Relaxed structures from a DFT study of an N vacancy near the interface of SiO2 on the polar faces of GaN

They can include metastable forms and reference structures, such as a clean host or a free molecule. Learned potentials proposed many of the starting structures, and made any amorphous part.

A periodic cell (Ga158H12N149O146Si66, charge +3), relaxed in HSE06:
531
Lattice="11.0371 11.4701 0 -11.9201 11.4701 0 0.483 -0.349 25.1699" pbc="T T T"
N -9.17 8.861 0.439
N 2.315 8.866 0.436
N -3.018 7.215 0.51
N -3.428 18.737 0.502
N -6.886 11.124 0.608
N 4.603 11.144 0.61
N -2.085 4.205 0.707
N 0.126 6.495 0.722
N -6.069 8.018 0.692
N 5.425 8.065 0.684
N -2.514 15.662 0.705
N 5.811 16.366 0.748
N 2.781 17.214 0.728
N -0.32 17.965 0.729
N 3.217 5.776 0.761
N -0.765 9.576 0.825
N -3.76 10.363 0.847
N 1.455 11.944 0.85
N -10.013 11.958 0.844
N -1.194 21.071 0.833
N -1.15 1.218 0.91
N 1.029 3.495 0.865
N 7.734 10.387 0.862
N -1.605 12.671 0.908
N -4.706 13.399 0.862
N 6.766 13.421 0.907
N -7.818 14.208 0.934
N 0.579 14.948 0.859
N 3.678 14.21 0.967
Ga -1.228 7.747 1.243
Ga -7.404 9.351 1.216
Ga 4.074 9.393 1.211
N -5.623 16.461 1.228
Ga -3.806 16.976 1.231
Ga -3.462 5.446 1.262
Ga 1.862 7.102 1.278
Ga -4.28 8.55 1.315
Ga 7.213 8.591 1.332
Ga -10.43 10.112 1.307
Ga 1.031 10.107 1.311
Ga 3.282 12.378 1.346
Ga 1.449 18.548 1.264
Ga -1.631 19.249 1.26
Ga -2.492 2.456 1.436
Ga -0.351 4.758 1.367
Ga 4.951 6.323 1.377
Ga -5.162 11.58 1.377
Ga 6.322 11.615 1.388
Ga -8.195 12.359 1.357
Ga -2.931 13.912 1.441
Ga -6.046 14.627 1.43
Ga 2.334 15.478 1.441
Ga -0.766 16.224 1.374
Ga 4.559 17.68 1.373
Ga 0.576 1.726 1.496
Ga 2.77 4.024 1.458
Ga -2.023 10.896 1.485
Ga 9.47 10.925 1.498
Ga 0.128 13.182 1.495
Ga 5.445 14.676 1.526
N -1.229 7.792 3.239
N -7.383 9.333 3.221
N 4.095 9.347 3.227
N -0.326 4.74 3.327
N -3.416 5.509 3.256
N -6.49 6.269 3.315
N 1.893 7.07 3.267
N -4.288 8.546 3.273
N 7.198 8.557 3.296
N -10.443 10.093 3.276
N 1.025 10.086 3.278
N -5.162 11.602 3.342
N -8.235 12.379 3.336
N 3.237 12.382 3.332
N -0.752 16.207 3.333
Ga -5.581 16.489 3.289
N -3.754 17.02 3.288
N 1.463 18.535 3.253
N -1.648 19.28 3.256
N 0.593 1.699 3.421
N -2.52 2.456 3.391
N 2.78 4.002 3.391
N 4.951 6.334 3.37
N -2.058 10.859 3.413
N 9.427 10.87 3.424
N 6.317 11.612 3.352
N 0.144 13.16 3.419
N -2.964 13.929 3.398
N -6.053 14.637 3.43
N 5.432 14.678 3.441
N 2.334 15.463 3.373
Ga 0.108 6.541 3.898
Ga -2.972 7.271 3.929
Ga -6.061 8.059 3.918
Ga 5.42 8.103 3.933
Ga -9.125 8.832 3.928
Ga 2.35 8.842 3.929
Ga -0.733 9.552 3.939
Ga 2.781 17.256 3.948
Ga -0.306 18.014 3.901
Ga -3.385 18.779 3.941
Ga -1.161 21.046 3.94
Ga -1.185 1.196 4.024
Ga 0.998 3.492 4
Ga -2.103 4.257 3.962
Ga -5.159 5.012 3.979
Ga 3.203 5.799 3.954
Ga -3.835 10.315 3.955
Ga 7.645 10.349 3.974
Ga -6.93 11.087 3.951
Ga 4.547 11.114 3.952
Ga -10.008 11.864 3.956
Ga 1.476 11.861 3.961
Ga -1.621 12.645 4.019
Ga -4.719 13.373 3.985
Ga 6.756 13.394 4.009
Ga -7.834 14.163 3.986
Ga 3.652 14.168 4.001
Ga 0.579 14.95 3.992
Ga -2.512 15.722 3.962
N 1.004 3.476 5.934
N -2.105 4.255 5.914
N -5.171 5.014 5.926
N 3.219 5.768 5.913
N 0.113 6.529 5.875
N -2.972 7.282 5.895
N -6.052 8.059 5.892
N 5.438 8.085 5.92
N -9.129 8.842 5.894
N 2.358 8.839 5.9
N -0.724 9.563 5.896
N -3.828 10.316 5.915
N 7.639 10.334 5.934
N -6.93 11.101 5.923
N 4.553 11.121 5.921
N -10.038 11.861 5.913
N 1.459 11.859 5.918
N -4.722 13.374 5.936
N 6.739 13.399 5.946
N -7.861 14.169 5.95
N 0.571 14.93 5.926
N -2.543 15.711 5.925
N 2.788 17.244 5.895
N -0.316 18.003 5.884
N -3.414 18.78 5.918
N -1.167 21.056 5.898
N -1.189 1.18 5.972
N -1.631 12.643 5.97
N 3.643 14.177 5.952
Ga -0.34 4.738 6.538
Ga 1.84 7.074 6.514
Ga -1.221 7.804 6.539
Ga -2.053 10.819 6.545
Ga 8.498 13.937 6.542
Ga -0.701 16.203 6.543
Ga 1.48 18.52 6.51
Ga 0.588 1.685 6.574
Ga 2.729 4 6.59
Ga -3.425 5.516 6.592
Ga -6.49 6.279 6.572
Ga -4.288 8.537 6.568
Ga 7.197 8.589 6.616
Ga -7.364 9.306 6.574
Ga 4.088 9.395 6.592
Ga 1.011 10.098 6.582
Ga 9.418 10.845 6.553
Ga -5.148 11.535 6.572
Ga 6.321 11.624 6.576
Ga -8.305 12.317 6.564
Ga 3.208 12.39 6.561
Ga 0.163 13.143 6.572
Ga -2.959 13.911 6.563
Ga 5.423 14.7 6.557
Ga 2.327 15.475 6.56
Ga -1.593 19.316 6.552
Ga 0.579 21.561 6.584
Ga 4.701 6.564 6.72
Ga -6.15 14.309 6.675
Ga -3.491 17.101 6.732
N 1.933 7.052 8.437
N 1.485 18.522 8.435
N 0.612 1.674 8.526
N 2.715 4.016 8.514
N -0.336 4.721 8.477
N -1.214 7.804 8.489
N -4.281 8.561 8.529
N -7.35 9.322 8.544
N -2.041 10.812 8.491
N 9.438 10.815 8.499
N -5.155 11.616 8.519
N 6.324 11.614 8.528
N -8.275 12.379 8.505
N 3.202 12.377 8.508
N 0.169 13.143 8.524
N -2.995 13.925 8.476
N 8.482 13.929 8.466
N -6.074 14.704 8.501
N 5.404 14.705 8.501
N 2.275 15.487 8.498
N -0.78 16.19 8.476
N 4.547 17.749 8.532
N -1.658 19.273 8.496
N -3.446 5.514 8.553
N 4.987 6.286 8.556
N 7.2 8.566 8.561
N 4.13 9.321 8.554
N 1.018 10.097 8.555
N -3.881 16.987 8.568
N 0.577 21.569 8.555
Ga 0.148 6.525 9.012
Ga -1.636 12.633 9.026
Ga 9.828 12.652 9.022
Ga -0.274 17.997 9.018
Ga -2.111 4.227 9.134
Ga -6.933 11.129 9.136
Ga 4.547 11.151 9.144
Ga 6.723 13.43 9.136
Ga -7.906 14.195 9.098
Ga 3.612 14.206 9.068
Ga 1.897 20.27 9.149
Ga 0.955 3.46 9.209
Ga 3.176 5.768 9.222
Ga -2.967 7.285 9.2
Ga -6.016 8.027 9.21
Ga 2.331 8.807 9.162
Ga -0.728 9.544 9.218
Ga -3.796 10.334 9.17
Ga 7.68 10.369 9.188
Ga -10.018 11.869 9.248
Ga 1.472 11.871 9.243
Ga -4.725 13.398 9.169
Ga 0.546 14.928 9.203
Ga -2.518 15.665 9.171
Ga 5.823 16.46 9.243
Ga 2.777 17.247 9.182
Ga -3.397 18.798 9.249
Ga -1.168 21.027 9.227
Ga 5.47 8.071 9.26
Ga -5.656 16.461 9.255
N 0.225 6.525 10.872
N -1.687 12.658 10.895
N 9.795 12.658 10.892
N 3.545 14.236 10.947
N -0.224 17.994 10.876
N -7.93 14.233 10.96
N -2.122 4.21 11.067
N 3.226 5.769 11.121
N 2.377 8.805 11.102
N -3.735 10.373 11.107
N 7.744 10.375 11.126
N -6.943 11.154 11.107
N 4.533 11.159 11.114
N -4.795 13.433 11.09
N 6.682 13.432 11.079
N -2.563 15.679 11.082
N 2.784 17.241 11.101
N 1.935 20.276 11.091
N 0.894 3.433 11.22
N -2.968 7.273 11.167
N -5.994 8.055 11.221
N 5.479 8.064 11.243
N -0.688 9.489 11.249
N 0.451 14.902 11.213
N -5.703 16.43 11.237
N 5.774 16.43 11.248
N -3.411 18.747 11.194
N -9.987 11.883 11.291
N 1.491 11.882 11.29
N -1.132 20.959 11.253
Ga -7.347 9.341 11.482
Ga 4.121 9.361 11.51
Ga -0.382 4.851 11.617
Ga -0.808 16.319 11.627
Ga 0.428 1.572 11.725
Ga -1.135 7.596 11.682
Ga -1.939 10.91 11.684
Ga 9.54 10.918 11.69
Ga -5.118 11.623 11.702
Ga 6.358 11.644 11.713
Ga -0.008 13.042 11.72
Ga -2.991 13.883 11.683
Ga 8.479 13.891 11.663
Ga -6.203 14.587 11.747
Ga 5.276 14.597 11.729
Ga -1.564 19.068 11.701
Ga 2.706 3.998 11.807
Ga -3.462 5.454 11.769
Ga 1.884 7.011 11.801
Ga -8.169 12.516 11.76
Ga 3.309 12.533 11.757
Ga 2.277 15.474 11.793
Ga -3.898 16.924 11.785
Ga 1.458 18.474 11.789
Ga -4.206 8.618 11.878
Ga 7.271 8.636 11.909
Ga 1.091 10.042 11.933
Ga 0.655 21.505 11.926
Ga 4.91 6.277 11.977
Ga 4.473 17.738 11.966
O -0.865 6.058 13.053
O -1.313 17.52 13.061
O -0.951 11.816 13.174
O 10.523 11.816 13.179
O -7.049 13.513 13.202
O 4.432 13.518 13.201
H 2.742 3.921 13.331
H 1.664 6.928 13.311
H 2.278 15.401 13.32
H 1.213 18.404 13.296
O -5.264 11.314 13.436
O 6.183 11.282 13.438
O 8.489 13.449 13.416
O -2.974 13.46 13.434
O -3.3 5.314 13.553
O -3.742 16.757 13.563
O -4.061 8.949 13.659
O 7.396 8.935 13.693
O -10.02 9.747 13.661
O 1.474 9.761 13.667
O 4.795 6.385 13.788
O 4.345 17.844 13.783
Si -1.886 5.581 14.248
Si -2.087 12.4 14.256
Si 9.376 12.402 14.25
Si -2.327 17.04 14.259
Si -4.393 10.358 14.39
Si 7.065 10.357 14.409
O -2.965 11.116 14.723
O 8.496 11.117 14.717
Si -6.981 13.878 14.818
Si 4.502 13.887 14.814
O -1.342 4.242 14.941
O 3.139 8.058 14.916
Si -9.105 9.467 14.944
O -7.934 10.604 14.936
O -5.88 15.085 14.879
O 5.604 15.093 14.882
O 2.702 19.52 14.907
Si 2.375 9.482 14.961
O 3.547 10.614 14.969
O -1.778 15.711 14.962
Si 3.914 6.658 15.121
Si 3.482 18.122 15.123
O 2.808 5.463 15.28
O -1.864 6.816 15.288
O -8.432 14.365 15.323
O 3.048 14.368 15.32
O 2.371 16.933 15.309
O -2.323 18.284 15.286
O -0.911 1.679 15.461
O -1.334 13.146 15.467
O 0.964 3.491 15.661
O -5.368 10.23 15.684
O 6.103 10.246 15.716
O -6.517 12.64 15.725
O 4.968 12.655 15.732
O 0.528 14.968 15.696
Si -0.601 3.204 15.928
Si 2.471 4.013 15.909
Si -6.743 11.046 15.949
Si -1.034 14.669 15.946
Si 2.043 15.48 15.934
O -4.112 5.818 16.034
Si 4.73 11.069 15.985
O -4.572 17.285 16.032
Si -5.163 15.761 16.172
Si 6.325 15.767 16.174
O 1.515 9.563 16.309
O 1.069 21.012 16.29
Si -3.43 18.39 16.448
O -6.703 6.759 16.535
O 4.761 6.753 16.537
Si -2.97 6.923 16.451
O -3.302 8.499 16.668
O 8.149 8.491 16.672
O -4.036 14.745 16.706
O 7.451 14.748 16.708
O -1.454 21.286 16.831
O -0.996 9.853 16.859
O -6.318 15.887 17.304
O 5.173 15.896 17.307
O -1.141 3.349 17.462
O 2.597 4.129 17.488
Si -2.471 9.629 17.496
Si 0.474 9.582 17.515
Si 8.996 9.62 17.487
O -7.233 10.746 17.454
O 4.23 10.795 17.494
O -1.595 14.803 17.475
O 2.186 15.571 17.514
Si 0.014 20.998 17.483
O -3.393 10.946 17.683
O 8.101 10.95 17.679
Si 5.247 5.907 17.855
O -2.374 6.447 17.874
Si 4.819 17.386 17.858
O -2.832 17.905 17.869
Si -2.667 3.187 18.048
Si -3.123 14.645 18.049
O 0.522 8.158 18.307
O 0.045 19.562 18.252
O -10.618 10.711 18.524
O 0.879 10.785 18.538
O -4.886 6.408 18.688
O 6.577 6.396 18.691
O -3.379 13.264 18.823
O 8.133 13.269 18.817
Si 2.719 4.855 18.903
O 4.044 5.793 18.921
Si 2.3 16.315 18.922
O 3.61 17.275 18.919
O -2.108 9.19 19.017
O 9.361 9.171 19.005
Si -7.063 11.246 18.978
Si 4.432 11.276 19.026
Si -3.937 11.759 18.988
Si 7.56 11.772 18.984
O -3.131 4.34 19.096
Si -3.356 5.947 19.065
O -5.529 11.717 19.148
O 5.973 11.729 19.145
O -3.592 15.798 19.101
Si -3.811 17.406 19.059
O 1.438 5.786 19.211
O -7.974 12.577 19.189
O 1.004 17.237 19.214
O 3.544 12.606 19.292
Si 0.98 7.289 19.596
Si 0.516 18.734 19.565
O 2.881 3.618 19.911
O -7.478 10.009 19.963
O 4.022 10.03 20.009
Si -10.76 11.285 20.031
O 2.453 15.103 19.956
Si 0.738 11.313 20.069
O 1.576 1.372 20.17
O 2.265 8.019 20.248
Si -8.863 13.514 20.172
O 1.766 19.52 20.21
O -3.346 11.069 20.337
O 8.136 11.063 20.331
O 1.201 12.846 20.302
Si 2.677 13.549 20.29
Si -2.061 10.096 20.362
Si 9.405 10.077 20.352
O -2.888 6.602 20.457
O 10.68 11.049 20.503
O -0.796 11.088 20.506
O -3.352 18.044 20.464
O -0.722 18.581 20.626
O -0.257 7.138 20.653
Si -8.634 9.358 20.908
Si 2.864 9.355 20.931
O -9.788 10.485 21.041
O 1.669 10.433 21.05
Si -1.724 7.358 21.287
Si -2.178 18.813 21.272
O -2.027 8.94 21.477
O -2.488 20.389 21.465
O -8.058 13.548 21.573
O 3.509 13.658 21.671
O -6.686 11.342 22.309
O 4.923 11.525 22.338
O -8.262 8.88 22.428
O 3.244 8.919 22.466
Si -7.163 12.816 22.655
O -1.827 6.755 22.817
Si 4.396 12.96 22.8
O -2.28 18.227 22.815
O -5.828 13.597 23.169
O -5.755 8.928 23.405
O 5.72 8.969 23.412
O 1.151 7.63 23.526
Ga -5.284 15.268 23.475
O 4.48 15.954 23.517
O -0.911 16.102 23.54
O 0.667 19.129 23.545
O -1.683 2.249 23.627
O -0.388 4.596 23.554
O 2.392 5.012 23.592
O -2.13 13.692 23.619
O 5.601 13.728 23.574
O 1.875 16.504 23.588
O 1.145 1.199 23.744
O -3.097 4.436 23.657
O -4.51 6.545 23.666
O 7.019 6.577 23.673
O -3.617 15.802 23.735
O 4.36 6.844 23.772
O -3.182 8.626 23.844
Si 2.29 8.712 23.771
O 8.307 8.688 23.834
O -1.588 10.65 23.837
Ga -5.896 10.656 23.767
Ga 5.614 10.715 23.772
O 9.924 10.676 23.849
O -4.161 11.21 23.816
O 7.35 11.256 23.839
O 0.686 12.662 23.751
O -6.925 15.834 23.786
O 3.818 18.381 23.82
Si 1.859 20.164 23.764
Ga 0.81 5.881 23.925
Si -2.955 7.038 23.934
O -9.781 10.211 23.873
O 1.643 10.205 23.88
O -8.196 12.532 23.927
Ga 0.319 17.374 23.927
Si -3.369 18.591 23.938
O 3.27 12.503 23.954
Ga 6.171 15.49 23.956
Ga -0.602 0.917 24.097
Si -1.668 3.786 24.051
Si -5.748 7.537 24.092
Si 5.774 7.569 24.079
Ga -1.053 12.347 24.095
Si -2.115 15.217 24.066
Si 3.329 16.85 24.099
Si 3.82 5.366 24.153
Si -3.051 10.159 24.243
Si 8.456 10.213 24.263
Si -9.582 11.76 24.253
Si 1.884 11.754 24.259
H 1.527 3.093 25.013
H -0.338 9.347 24.98
H -4.193 12.962 25.011
H 1.078 14.547 25.007
H -0.773 20.84 24.988
H 7.217 13.037 25.052
H -7.368 13.869 25.088
H 4.246 13.884 25.122
